Relaxed crystal structures

SiO2 (R-3m), relaxed in r2SCAN:
{"group": "R-3m", "cell": {"a": 5.268, "c": 22.509}, "sites": [["Si", "6c", 0, 0, 0.4049], ["Si", "6c", 0, 0, 0.2616], ["O", "6c", 0, 0, 0.3333], ["O", "18h", 0.4999, 0.5001, 0.0954]]}

SiO2 (C2/m), relaxed in r2SCAN:
{"group": "C2/m", "cell": {"a": 5.261, "b": 9.095, "c": 7.348, "beta": 102.1}, "sites": [["Si", "8j", 0.0655, 0.3334, 0.2244], ["O", "4g", 0, 0.3337, 0], ["O", "4i", 0.6126, 0, 0.299], ["O", "8j", 0.3241, 0.237, 0.2979]]}

SiO2 (C2/m), relaxed in r2SCAN:
{"group": "C2/m", "cell": {"a": 9.136, "b": 5.267, "c": 7.388, "beta": 102.23}, "sites": [["Si", "4i", 0.3719, 0, 0.2234], ["Si", "4i", 0.7046, 0, 0.2231], ["O", "4i", 0.3347, 0, 0.0001], ["O", "4i", 0.5511, 0, 0.2982], ["O", "8j", 0.3007, 0.25, 0.2965]]}

SiO2 (Im-3m), relaxed in r2SCAN:
{"group": "Im-3m", "cell": {"a": 8.939}, "sites": [["Si", "12d", 0.25, 0, 0.5], ["O", "24h", 0, 0.3524, 0.3524]]}

SiO2 (Pm-3m), relaxed in r2SCAN:
{"group": "Pm-3m", "cell": {"a": 11.905}, "sites": [["Si", "24k", 0, 0.1833, 0.3687], ["O", "12h", 0, 0.2158, 0.5], ["O", "12i", 0, 0.2968, 0.2968], ["O", "24m", 0.1109, 0.1109, 0.3391]]}
